Relaxed structures: Y6PdNi

In Y6PdNi, one Y atom in 24 (site 2 of 4) was replaced by Sc or Ti. All runs used one cell of 32 atoms, in which the atoms and the lattice relaxed.

Y6PdNi (Pmc21), relaxed in r2SCAN:
{"group": "Pmc2_1", "cell": {"a": 9.765, "b": 6.466, "c": 6.925}, "sites": [["Ni", "2a", 0, 0.2977, 0.644], ["Pd", "2b", 0.5, 0.1967, 0.4263], ["Y", "2a", 0, 0.1087, 0.0017], ["Y", "2b", 0.5, 0.3857, 0.0622], ["Y", "4c", 0.1785, 0.435, 0.3589], ["Y", "4c", 0.3094, 0.0693, 0.7119]]}

Y6PdNi (Pmc21), relaxed in PBEsol:
{"group": "Pmc2_1", "cell": {"a": 9.532, "b": 6.354, "c": 6.854}, "sites": [["Ni", "2a", 0, 0.3007, 0.6446], ["Pd", "2b", 0.5, 0.1946, 0.4267], ["Y", "2a", 0, 0.1111, 0.0021], ["Y", "2b", 0.5, 0.3824, 0.0601], ["Y", "4c", 0.181, 0.43, 0.3566], ["Y", "4c", 0.3071, 0.0734, 0.7146]]}

Y6PdNi (Pmc21), relaxed in r2SCAN+rVV10:
{"group": "Pmc2_1", "cell": {"a": 9.705, "b": 6.442, "c": 6.898}, "sites": [["Ni", "2a", 0, 0.2974, 0.6436], ["Pd", "2b", 0.5, 0.1969, 0.4267], ["Y", "2a", 0, 0.11, 0.0025], ["Y", "2b", 0.5, 0.3845, 0.0614], ["Y", "4c", 0.1792, 0.4346, 0.3586], ["Y", "4c", 0.3087, 0.0697, 0.7122]]}

Y6PdNi (Pmc21), relaxed in HSEsol:
{"group": "Pmc2_1", "cell": {"a": 9.723, "b": 6.391, "c": 6.838}, "sites": [["Ni", "2a", 0, 0.298, 0.6421], ["Pd", "2b", 0.5, 0.2007, 0.4303], ["Y", "2a", 0, 0.1099, 0.0021], ["Y", "2b", 0.5, 0.3797, 0.0601], ["Y", "4c", 0.1782, 0.4366, 0.3594], ["Y", "4c", 0.3094, 0.0655, 0.7111]]}

Y6PdNi (Pmc21), relaxed in HSE06:
{"group": "Pmc2_1", "cell": {"a": 9.852, "b": 6.454, "c": 6.922}, "sites": [["Ni", "2a", 0, 0.2981, 0.6422], ["Pd", "2b", 0.5, 0.2002, 0.4297], ["Y", "2a", 0, 0.1091, 0.002], ["Y", "2b", 0.5, 0.3814, 0.0611], ["Y", "4c", 0.1779, 0.4375, 0.3591], ["Y", "4c", 0.3103, 0.0652, 0.7112]]}

Sc substituting for Y (site 2 of 4) in Y6PdNi (Pmc21), 1 in 24, relaxed in r2SCAN:
32
Lattice="0 6.4696 6.9146 0 -6.4392 6.8866 9.7226 0 0" pbc="T T T"
Y 3.026 -0.421 1.457
Y 6.697 -0.421 1.457
Pd 4.861 1.325 2.903
Y 0 -0.699 3.465
Y 4.861 -2.492 3.898
Ni 0 1.931 4.433
Y 3.027 0.449 4.916
Y 6.696 0.449 4.916
Y 1.767 -2.805 5.939
Y 7.956 -2.805 5.939
Y 1.748 3.663 5.92
Y 7.975 3.663 5.92
Pd 4.861 5.188 6.396
Pd 4.861 -1.384 6.452
Y 0 -5.74 6.9
Y 0 0.721 6.907
Y 4.861 2.515 7.321
Sc 4.861 -3.949 7.377
Ni 0 -1.908 7.884
Ni 0 4.547 7.894
Y 3.003 -0.423 8.368
Y 6.719 -0.423 8.368
Y 1.758 -3.637 9.347
Y 7.965 -3.637 9.347
Y 1.738 2.837 9.371
Y 7.985 2.837 9.371
Pd 4.861 1.293 9.833
Y 0 -0.685 10.358
Y 4.861 -2.448 10.747
Ni 0 1.948 11.348
Y 3.024 0.509 11.84
Y 6.699 0.509 11.84

Sc substituting for Y (site 2 of 4) in Y6PdNi (Pmc21), 1 in 24, relaxed in PBEsol:
32
Lattice="0 6.364 6.8421 0 -6.336 6.8163 9.4873 0 0" pbc="T T T"
Y 2.925 -0.444 1.461
Y 6.562 -0.444 1.461
Pd 4.744 1.288 2.878
Y 0 -0.698 3.438
Y 4.744 -2.431 3.838
Ni 0 1.92 4.392
Y 2.936 0.461 4.885
Y 6.551 0.461 4.885
Y 1.726 3.631 5.843
Y 7.761 3.631 5.843
Y 1.747 -2.729 5.861
Y 7.741 -2.729 5.861
Pd 4.744 5.124 6.33
Pd 4.744 -1.37 6.391
Y 0 -5.626 6.837
Y 0 0.724 6.841
Y 4.744 2.458 7.231
Sc 4.744 -3.93 7.279
Ni 0 -1.895 7.803
Ni 0 4.463 7.815
Y 2.909 -0.437 8.296
Y 6.578 -0.437 8.296
Y 1.738 -3.606 9.237
Y 7.75 -3.606 9.237
Y 1.716 2.762 9.26
Y 7.772 2.762 9.26
Pd 4.744 1.258 9.736
Y 0 -0.687 10.254
Y 4.744 -2.389 10.621
Ni 0 1.935 11.235
Y 2.923 0.52 11.73
Y 6.565 0.52 11.73

Sc substituting for Y (site 2 of 4) in Y6PdNi (Pmc21), 1 in 24, relaxed in HSE06:
32
Lattice="0 6.4571 6.9141 0 -6.4285 6.8879 9.8165 0 0" pbc="T T T"
Y 3.069 -0.387 1.449
Y 6.748 -0.387 1.449
Pd 4.908 1.343 2.937
Y 0 -0.698 3.467
Y 4.908 -2.46 3.89
Ni 0 1.94 4.422
Y 3.068 0.412 4.914
Y 6.749 0.412 4.914
Y 1.778 -2.819 5.942
Y 8.038 -2.819 5.942
Y 1.76 3.638 5.923
Y 8.056 3.638 5.923
Pd 4.908 5.161 6.42
Pd 4.908 -1.407 6.476
Y 0 -5.735 6.889
Y 0 0.71 6.894
Y 4.908 2.482 7.308
Sc 4.908 -3.97 7.379
Ni 0 -1.9 7.878
Ni 0 4.543 7.888
Y 3.043 -0.395 8.364
Y 6.774 -0.395 8.364
Y 1.771 -3.616 9.357
Y 8.045 -3.616 9.357
Y 1.749 2.849 9.373
Y 8.068 2.849 9.373
Pd 4.908 1.315 9.85
Y 0 -0.7 10.361
Y 4.908 -2.415 10.74
Ni 0 1.943 11.336
Y 3.068 0.479 11.832
Y 6.749 0.479 11.832

Ti substituting for Y (site 2 of 4) in Y6PdNi (Pmc21), 1 in 24, spin-polarized, relaxed in r2SCAN (doubtful: the cells may be in different spin or electronic states, so their differences needn't come from the stated change):
32
Lattice="0 6.3991 6.9531 0 -6.3672 6.923 9.7607 0 0" pbc="T T T"
Y 3.051 -0.442 1.44
Y 6.71 -0.442 1.44
Pd 4.88 1.286 2.826
Y 0 -0.674 3.47
Y 4.88 -2.488 3.965
Ni 0 1.959 4.489
Y 3.054 0.465 4.906
Y 6.706 0.465 4.906
Y 1.795 -2.755 6.015
Y 7.966 -2.755 6.015
Y 1.757 3.65 5.966
Y 8.003 3.65 5.966
Pd 4.88 5.126 6.383
Pd 4.88 -1.336 6.47
Y 0 -5.716 6.902
Y 0 0.695 6.901
Ti 4.88 -3.835 7.438
Y 4.88 2.475 7.37
Ni 0 -1.916 7.971
Ni 0 4.463 7.988
Y 3.007 -0.438 8.385
Y 6.753 -0.438 8.385
Y 1.783 -3.623 9.416
Y 7.978 -3.623 9.416
Y 1.744 2.776 9.456
Y 8.017 2.776 9.456
Pd 4.88 1.242 9.853
Y 0 -0.649 10.388
Y 4.88 -2.431 10.778
Ni 0 1.962 11.476
Y 3.064 0.549 11.916
Y 6.696 0.549 11.916

Ti substituting for Y (site 2 of 4) in Y6PdNi (Pmc21), 1 in 24, spin-polarized, relaxed in PBEsol (doubtful):
32
Lattice="0 6.3879 6.8198 0 -6.3207 6.7577 9.4519 0 0" pbc="T T T"
Y 2.925 -0.437 1.453
Y 6.527 -0.437 1.453
Pd 4.726 1.336 2.821
Y 0 -0.686 3.431
Y 4.726 -2.448 3.85
Ni 0 1.944 4.348
Y 2.947 0.458 4.857
Y 6.505 0.458 4.857
Y 1.776 -2.721 5.845
Y 7.676 -2.721 5.845
Y 1.728 3.655 5.794
Y 7.724 3.655 5.794
Pd 4.726 5.138 6.296
Pd 4.726 -1.504 6.461
Y 0 -5.62 6.787
Y 0 0.754 6.785
Ti 4.726 -3.966 7.238
Y 4.726 2.492 7.17
Ni 0 -1.854 7.746
Ni 0 4.491 7.774
Y 2.89 -0.389 8.241
Y 6.562 -0.389 8.241
Y 1.759 -3.58 9.144
Y 7.693 -3.58 9.144
Y 1.705 2.799 9.211
Y 7.747 2.799 9.211
Pd 4.726 1.293 9.665
Y 0 -0.648 10.19
Y 4.726 -2.343 10.499
Ni 0 1.973 11.188
Y 2.937 0.595 11.697
Y 6.515 0.595 11.697

Ti substituting for Y (site 2 of 4) in Y6PdNi (Pmc21), 1 in 24, spin-polarized, relaxed in r2SCAN+rVV10 (doubtful: the cells may be in different spin or electronic states, so their differences needn't come from the stated change):
32
Lattice="0 6.3751 6.9251 0 -6.3417 6.8936 9.7007 0 0" pbc="T T T"
Y 3.026 -0.441 1.439
Y 6.674 -0.441 1.439
Pd 4.85 1.289 2.818
Y 0 -0.682 3.464
Y 4.85 -2.471 3.941
Ni 0 1.949 4.465
Y 3.032 0.463 4.89
Y 6.669 0.463 4.89
Y 1.753 3.639 5.938
Y 7.948 3.639 5.938
Y 1.791 -2.743 5.987
Y 7.91 -2.743 5.987
Pd 4.85 5.109 6.362
Pd 4.85 -1.343 6.451
Y 0 -5.683 6.881
Y 0 0.701 6.878
Y 4.85 2.461 7.331
Ti 4.85 -3.845 7.392
Ni 0 -1.905 7.936
Ni 0 4.452 7.952
Y 2.983 -0.433 8.354
Y 6.718 -0.433 8.354
Y 1.78 -3.609 9.372
Y 7.921 -3.609 9.372
Y 1.739 2.766 9.412
Y 7.962 2.766 9.412
Pd 4.85 1.241 9.813
Y 0 -0.653 10.352
Y 4.85 -2.41 10.729
Ni 0 1.956 11.425
Y 3.042 0.552 11.873
Y 6.659 0.552 11.873
